Relaxed structures: GaAs0.375Sb0.625/In0.25Al0.75As on In0.585Ga0.415As(001)

Each layer is strained to the substrate's lattice, and an alloy is one quasirandom cell.

Bulk GaAs0.375Sb0.625, strained in its (001) plane (GaAs0.375Sb0.625), relaxed in r2SCAN+rVV10:
{"group": "Pm", "cell": {"a": 8.352, "b": 8.352, "c": 11.926, "beta": 90.0}, "sites": [["As", "1a", 0.0039, 0, 0.4326], ["As", "1a", 0.4955, 0, 0.9427], ["As", "1a", 0.497, 0, 0.4328], ["As", "1b", 0.4951, 0.5, 0.4329], ["As", "2c", 0.2549, 0.2466, 0.1919], ["Ga", "1a", 0.2515, 0, 0.312], ["Ga", "1a", 0.2629, 0, 0.8179], ["Ga", "1a", 0.7361, 0, 0.8214], ["Ga", "1a", 0.7501, 0, 0.3248], ["Ga", "1b", 0.2499, 0.5, 0.8078], ["Ga", "1b", 0.2616, 0.5, 0.3046], ["Ga", "1b", 0.7363, 0.5, 0.3171], ["Ga", "1b", 0.7501, 0.5, 0.8121], ["Ga", "2c", 0.0014, 0.2362, 0.5557], ["Ga", "2c", 0.0128, 0.2497, 0.0737], ["Ga", "2c", 0.489, 0.2379, 0.0648], ["Ga", "2c", 0.4976, 0.2495, 0.5473], ["Sb", "1a", 0.0033, 0, 0.942], ["Sb", "1b", 0.0026, 0.5, 0.4337], ["Sb", "1b", 0.0042, 0.5, 0.9419], ["Sb", "1b", 0.4961, 0.5, 0.9411], ["Sb", "2c", 0.2536, 0.2453, 0.6832], ["Sb", "2c", 0.7457, 0.2457, 0.6833], ["Sb", "2c", 0.7469, 0.2464, 0.1914]]}

Bulk In0.25Al0.75As, strained in its (001) plane (12 Al, 16 As and 4 In atoms), relaxed in r2SCAN+rVV10:
32
Lattice="8.3523 0 0 0 8.3523 0 0 0 11.2391" pbc="T T T"
Al 4.221 4.192 0.677
Al 8.305 4.194 0.675
Al 4.227 8.336 0.679
In 8.298 8.332 0.676
As 2.086 4.176 1.932
As 2.186 0.001 2.017
As 6.262 4.189 2.13
As 6.163 8.345 2.216
In 2.102 2.11 3.54
Al 6.248 2.105 3.546
In 2.103 6.244 3.538
Al 6.249 6.251 3.538
As 4.272 2.097 5.031
As 8.255 2.088 5.004
As 4.286 6.255 5.007
As 8.244 6.265 4.98
Al 4.218 4.19 6.347
Al 8.304 4.191 6.342
Al 8.307 8.338 6.347
Al 4.221 8.337 6.354
As 2.095 4.273 7.614
As 2.088 8.256 7.642
As 6.25 4.176 7.748
As 6.266 0 7.774
In 2.11 2.102 9.104
Al 6.249 2.104 9.113
Al 2.106 6.248 9.097
Al 6.252 6.249 9.111
As 8.346 6.165 10.426
As 8.248 2.186 10.512
As 4.191 6.263 10.51
As 4.289 2.087 10.597

A superlattice of the two layers (17 Al, 35 As, 24 Ga, 7 In and 13 Sb atoms), relaxed in r2SCAN:
96
Lattice="8.3523 0 0 0 8.3523 0 0 0 34.7666" pbc="T T T"
Ga 0.067 0 0.826
Ga 4.113 0.028 0.808
Ga 4.114 4.148 0.844
Ga 0.066 4.176 0.835
As 2.101 0.015 2.251
Sb 6.253 0.015 2.322
As 2.095 4.162 2.266
Sb 6.259 4.162 2.339
Ga 2.147 6.267 3.636
Ga 2.091 2.087 3.697
Ga 6.167 6.268 3.839
Ga 6.264 2.085 3.894
As 0.038 2.087 5.176
As 4.137 2.088 5.168
Sb 0.028 6.268 5.23
As 4.115 6.266 5.168
Ga 4.147 0.006 6.546
Ga 4.147 4.173 6.546
Ga 0.018 0.129 6.661
Ga 0.018 4.05 6.661
Sb 2.118 0.043 8.183
Sb 6.228 0.04 8.173
Sb 2.12 4.137 8.188
Sb 6.227 4.14 8.177
Ga 2.085 6.27 9.673
Ga 6.271 6.269 9.718
Ga 2.194 2.086 9.796
Ga 6.15 2.087 9.832
Sb 0.03 2.091 11.289
As 4.139 2.08 11.273
Sb 0.038 6.271 11.285
Sb 4.146 6.276 11.257
Ga 4.086 4.075 12.71
Ga 4.091 0.107 12.754
Ga 0.117 0.008 12.873
Ga 0.117 4.179 12.865
Sb 6.217 4.147 14.231
As 2.146 0.036 14.291
Sb 6.239 0.042 14.274
As 2.164 4.153 14.258
Ga 2.226 6.258 15.631
Ga 2.132 2.111 15.726
Ga 6.109 6.255 15.741
Ga 6.254 2.115 15.856
As 0.03 2.187 17.114
Sb 0.008 6.175 17.064
As 4.172 2.091 17.214
As 4.154 6.264 17.218
Al 4.192 0.011 18.593
In 8.33 0.076 18.644
Al 4.187 4.165 18.589
Al 8.339 4.087 18.653
As 2.102 4.154 19.917
As 2.2 0.012 20
As 6.246 4.148 20.045
As 6.149 0.017 20.127
Al 6.248 6.247 21.443
In 2.123 2.103 21.537
Al 6.229 2.096 21.506
In 2.102 6.24 21.497
As 4.299 6.25 22.948
As 8.231 6.261 22.919
As 4.284 2.094 23.023
As 8.248 2.085 22.96
Al 4.223 4.197 24.315
Al 8.299 4.19 24.297
Al 4.226 8.324 24.32
Al 8.303 8.332 24.302
As 2.092 4.273 25.581
As 2.086 8.251 25.605
As 6.255 4.177 25.714
As 6.268 8.347 25.738
In 2.11 2.099 27.082
Al 6.252 2.101 27.075
Al 2.104 6.247 27.07
Al 6.254 6.248 27.075
As 8.337 6.165 28.394
As 8.238 2.182 28.491
As 4.2 6.263 28.479
As 4.301 2.084 28.571
Al 4.236 4.193 29.89
Al 8.292 4.2 29.885
Al 4.243 8.331 29.898
In 8.281 8.323 29.899
As 2.085 4.184 31.106
As 2.187 8.344 31.204
As 6.265 4.199 31.379
As 6.161 8.331 31.478
In 2.085 2.115 32.697
In 2.111 6.237 32.725
Al 6.251 2.108 32.791
Al 6.245 6.243 32.837
As 4.225 2.109 34.209
As 8.292 2.092 34.217
As 8.304 6.26 34.228
As 4.229 6.243 34.271
